Relaxed surfaces of NaGdSe2 (R-3m)

Miller indices refer to the conventional cell with roughly a = 4.2 Å, c = 20.9 Å. A slab's termination, or an adsorbate's site, needn't be the most stable one. Unless it was free, the lattice is the bulk crystal's, which may come from another functional.

A (10-14) slab (8 Gd, 8 Na and 16 Se atoms), relaxed in r2SCAN:
32
Lattice="8.3515 0 0 0 8.4363 0 0 0 24.4174" pbc="T T F"
Se 4.175 4.306 7.622
Se 8.351 4.306 7.622
Na 2.088 2.116 7.772
Na 6.264 2.116 7.772
Se -0.001 8.23 7.814
Se 4.175 8.23 7.814
Gd 2.087 6.19 7.944
Gd 6.263 6.19 7.944
Na 0 4.118 10.645
Na 4.176 4.118 10.645
Se 2.088 6.34 10.728
Se 6.263 6.34 10.728
Gd 0 8.379 10.703
Gd 4.176 8.379 10.703
Se 2.088 1.931 10.801
Se 6.264 1.931 10.801
Se 0 8.403 13.616
Se 4.176 8.403 13.616
Gd 2.088 1.955 13.714
Gd 6.264 1.955 13.714
Se 0 3.995 13.689
Se 4.176 3.995 13.689
Na 2.088 6.216 13.772
Na 6.263 6.216 13.772
Gd 0.001 4.144 16.473
Gd 4.177 4.144 16.473
Se 2.089 2.104 16.604
Se 6.264 2.104 16.604
Na -0.001 8.219 16.646
Na 4.175 8.219 16.646
Se 2.089 6.028 16.795
Se 6.265 6.028 16.795

A (0001) slab (8 Gd, 8 Na and 16 Se atoms), relaxed in r2SCAN:
32
Lattice="7.2326 0 0 0 8.3515 0 0 0 29.2252" pbc="T T F"
Na 7.23 0.085 8.159
Na 3.613 6.179 8.159
Se 6.041 6.278 9.509
Se 2.425 8.338 9.509
Se 6.013 2.099 9.563
Se 2.397 4.165 9.563
Gd 1.196 2.112 11.132
Gd 4.812 4.152 11.132
Gd 4.832 0.025 11.174
Gd 1.215 6.238 11.174
Se 0.011 0 12.761
Se 3.606 2.09 12.766
Se 7.222 4.173 12.766
Se 3.627 6.263 12.761
Na 2.412 0 14.608
Na 6.027 2.088 14.616
Na 2.41 4.176 14.616
Na 6.028 6.264 14.608
Se 1.195 2.088 16.463
Se 4.811 4.176 16.463
Se 1.216 6.266 16.458
Se 4.832 8.349 16.458
Gd 3.606 2.062 18.051
Gd 7.223 4.201 18.051
Gd 3.626 6.287 18.093
Gd 0.01 8.328 18.093
Se 6.013 2.102 19.714
Se 2.397 4.162 19.714
Se 6.041 6.275 19.662
Se 2.424 8.34 19.662
Na 1.208 2.003 21.067
Na 4.824 4.26 21.067

A (10-17) slab (20 Gd, 20 Na and 40 Se atoms), relaxed in r2SCAN:
80
Lattice="8.3515 0 0 0 21.8287 0 0 0 26.8485" pbc="T T F"
Na 6.265 2.376 7.885
Na 4.174 13.29 7.885
Se 4.19 0.533 8.354
Se 8.336 0.531 8.358
Se 2.103 11.446 8.358
Se 6.249 11.447 8.354
Gd 8.35 9.586 9.037
Gd 2.09 20.5 9.037
Gd 4.179 9.555 9.091
Gd 6.261 20.469 9.091
Se 2.075 7.673 9.272
Se 6.277 7.657 9.27
Se 0.013 18.588 9.272
Se 4.162 18.572 9.27
Na 0.031 5.723 10.076
Na 4.144 5.722 10.072
Na 2.057 16.638 10.076
Na 6.296 16.637 10.072
Se 6.265 3.536 10.554
Se 4.174 14.45 10.554
Se 2.088 3.538 10.651
Se 0 14.453 10.651
Gd 4.155 1.577 11.048
Gd 6.284 12.491 11.048
Gd 0.022 1.574 11.05
Gd 2.066 12.489 11.05
Se 4.178 10.543 11.69
Se 8.349 10.526 11.659
Se 2.091 21.44 11.659
Se 6.262 21.458 11.69
Na 2.085 8.359 12.239
Na 6.266 8.354 12.24
Na 0.003 19.273 12.239
Na 4.173 19.268 12.24
Se 0.007 6.287 13.001
Se 4.168 6.288 12.999
Se 2.081 17.201 13.001
Se 6.271 17.202 12.999
Gd 2.087 4.319 13.427
Gd 6.263 4.339 13.421
Gd 0.001 15.233 13.427
Gd 4.176 15.253 13.421
Se 4.182 2.37 13.847
Se 6.257 13.285 13.847
Se 8.344 2.369 13.85
Se 2.095 13.284 13.85
Na 2.09 0.303 14.607
Na 6.261 0.298 14.609
Na 4.178 11.213 14.609
Na 8.349 11.217 14.607
Se 2.086 9.028 15.159
Se 6.266 9.045 15.19
Se 0.002 19.943 15.159
Se 4.173 19.96 15.19
Gd 4.197 7.081 15.798
Gd 8.331 7.079 15.8
Gd 2.108 17.993 15.8
Gd 6.242 17.996 15.798
Se 6.263 5.118 16.198
Se 4.176 16.033 16.198
Se 2.089 5.121 16.295
Se 8.35 16.035 16.295
Na 4.206 2.933 16.772
Na 8.32 2.934 16.776
Na 2.12 13.848 16.776
Na 6.233 13.848 16.772
Se 2.101 0.999 17.579
Se 6.251 0.983 17.577
Se 4.188 11.898 17.577
Se 8.338 11.913 17.579
Gd 2.085 10.016 17.758
Gd 6.265 9.985 17.812
Gd 0.003 20.93 17.758
Gd 4.174 20.899 17.812
Se 0.014 8.124 18.494
Se 4.16 8.125 18.491
Se 2.074 19.038 18.494
Se 6.279 19.04 18.491
Na 2.089 6.28 18.964
Na 8.35 17.195 18.964

A (1 0 -1 10) slab (12 Gd, 12 Na and 24 Se atoms), relaxed in r2SCAN:
48
Lattice="8.3515 0 0 0 13.9007 0 0 0 25.9807" pbc="T T F"
Se 2.09 8.992 7.735
Se 6.266 8.992 7.735
Gd 0.002 7.305 8.693
Gd 4.177 7.305 8.693
Na 2.087 0.232 8.776
Na 6.263 0.232 8.776
Se 2.089 5.421 9.261
Se 6.265 5.421 9.261
Se -0.001 12.399 9.421
Se 4.175 12.399 9.421
Gd 2.087 10.455 10.109
Gd 6.263 10.455 10.109
Na 0.001 3.775 10.441
Na 4.177 3.775 10.441
Se -0.001 8.708 11.131
Se 4.175 8.708 11.131
Se 2.089 1.627 11.275
Se 6.264 1.627 11.275
Na 2.088 6.67 12.058
Na 6.263 6.67 12.058
Gd 0.001 13.615 12.071
Gd 4.176 13.615 12.071
Se 2.088 11.782 12.774
Se 6.264 11.782 12.774
Se -0.001 4.743 13.207
Se 4.175 4.743 13.207
Gd 2.087 2.91 13.91
Gd 6.263 2.91 13.91
Na 0 9.855 13.923
Na 4.176 9.855 13.923
Se -0.001 0.996 14.706
Se 4.175 0.996 14.706
Se 2.089 7.817 14.85
Se 6.264 7.817 14.85
Na 2.087 12.75 15.539
Na 6.263 12.75 15.539
Gd 0.001 6.07 15.872
Gd 4.176 6.07 15.872
Se 2.089 4.125 16.559
Se 6.264 4.125 16.559
Se 4.174 11.104 16.72
Se 8.35 11.104 16.72
Na 0 2.392 17.205
Na 4.176 2.392 17.205
Gd 2.086 9.219 17.288
Gd 6.262 9.219 17.288
Se 4.173 7.532 18.246
Se 8.349 7.532 18.246
